Relaxed structures from a DFT study of gaseous IrCp(C2Me2)(CO); name: (2-butyne)(carbonyl)(cyclopentadienyl)iridium

They can include metastable forms and fragments. An ion may have rearranged or come apart. Learned potentials proposed many of the starting structures.

The neutral form of IrCp(C2Me2)(CO) (10 C, 11 H, 1 Ir and 1 O atoms, singlet), relaxed in ωB97X-D3(BJ):
23
pbc="F F F"
Ir 0.229 0.613 0.301
C 0.077 -1.001 1.927
C 1.343 -1.143 1.278
C 2.092 0.051 1.478
C 1.256 0.953 2.225
C 0.023 0.284 2.541
H -0.714 -1.75 1.942
H 1.672 -2.019 0.719
H 3.108 0.244 1.138
H 1.544 1.946 2.567
H -0.792 0.682 3.141
C -2.723 -0.255 -0.933
C -1.248 -0.128 -0.987
C -0.123 -0.264 -1.57
C 0.721 -0.673 -2.716
H -3.191 0.74 -0.87
H -3.035 -0.819 -0.04
H -3.11 -0.769 -1.828
H 1.509 -1.371 -2.392
H 1.224 0.204 -3.153
H 0.118 -1.16 -3.499
C 0.064 2.289 -0.408
O -0.044 3.346 -0.86

The cation of IrCp(C2Me2)(CO) (10 C, 11 H, 1 Ir and 1 O atoms, charge +1, doublet), relaxed in ωB97X-D3(BJ):
23
pbc="F F F"
Ir -0.26 0.377 0.441
C 1.845 0.5 1.267
C 0.968 1.305 2.044
C -0.027 0.443 2.64
C 0.24 -0.895 2.231
C 1.361 -0.851 1.335
H 2.697 0.851 0.686
H 1.047 2.382 2.188
H -0.821 0.757 3.318
H -0.325 -1.781 2.518
H 1.823 -1.713 0.854
C -0.84 1.249 -2.708
C -0.478 0.254 -1.676
C -0.309 -0.918 -1.223
C -0.05 -2.37 -1.34
H -0.183 2.128 -2.659
H -1.88 1.584 -2.573
H -0.755 0.787 -3.703
H -0.48 -2.929 -0.498
H 1.032 -2.564 -1.385
H -0.498 -2.736 -2.276
C -1.648 1.675 0.285
O -2.46 2.465 0.233

The anion of IrCp(C2Me2)(CO) (10 C, 11 H, 1 Ir and 1 O atoms, charge -1, doublet), relaxed in ωB97X-D3(BJ):
23
pbc="F F F"
Ir -0.109 1.118 0.161
C 1.34 -1.619 1.67
C 2.235 -0.733 1.031
C 1.864 0.606 1.352
C 0.706 0.536 2.208
C 0.4 -0.86 2.383
H 1.32 -2.706 1.544
H 3.05 -1.017 0.36
H 2.498 1.483 1.206
H 0.38 1.322 2.893
H -0.449 -1.248 2.952
C -2.435 0.946 -2.211
C -1.295 0.57 -1.324
C -0.433 -0.417 -1.12
C -0.088 -1.763 -1.652
H -2.226 1.897 -2.731
H -3.351 1.105 -1.618
H -2.646 0.172 -2.972
H -0.146 -2.511 -0.843
H 0.957 -1.778 -2.005
H -0.744 -2.088 -2.483
C -0.332 2.916 0.549
O -0.495 4.07 0.651

The neutral form of Ir(C2Me2)(CO) (5 C, 6 H, 1 Ir and 1 O atoms, doublet), relaxed in ωB97X-D3(BJ):
13
pbc="F F F"
Ir -1.097 -1.215 -0.867
C 1.957 -1.233 0.62
C 0.636 -0.822 0.075
C -0.147 0.235 -0.032
C -0.374 1.678 0.232
H 2.592 -1.624 -0.19
H 1.826 -2.056 1.341
H 2.487 -0.406 1.118
H 0.46 2.102 0.815
H -0.461 2.231 -0.715
H -1.309 1.824 0.793
C -2.799 -0.632 -1.462
O -3.773 -0.083 -1.727

The cation of Ir(C2Me2)(CO) (5 C, 6 H, 1 Ir and 1 O atoms, charge +1, singlet), relaxed in ωB97X-D3(BJ):
13
pbc="F F F"
Ir -0.527 -0.664 -1.674
C 1.424 -1.342 0.774
C 0.612 -0.476 -0.102
C 0.053 0.679 -0.384
C -0.237 2.091 -0.066
H 1.901 -2.158 0.215
H 0.777 -1.776 1.553
H 2.196 -0.733 1.269
H 0.621 2.523 0.472
H -0.44 2.681 -0.97
H -1.117 2.139 0.595
C -2.152 -1.31 -1.09
O -3.112 -1.655 -0.593

The anion of Ir(C2Me2)(CO) (5 C, 6 H, 1 Ir and 1 O atoms, charge -1, singlet), relaxed in ωB97X-D3(BJ):
13
pbc="F F F"
Ir -1.227 -1.159 -0.894
C 1.933 -1.207 0.606
C 0.588 -0.849 0.058
C -0.178 0.219 -0.026
C -0.289 1.668 0.304
H 2.593 -1.601 -0.188
H 1.852 -2.004 1.366
H 2.45 -0.347 1.076
H 0.612 2.036 0.831
H -0.425 2.265 -0.613
H -1.167 1.854 0.945
C -2.858 -0.659 -1.544
O -3.884 -0.217 -1.92
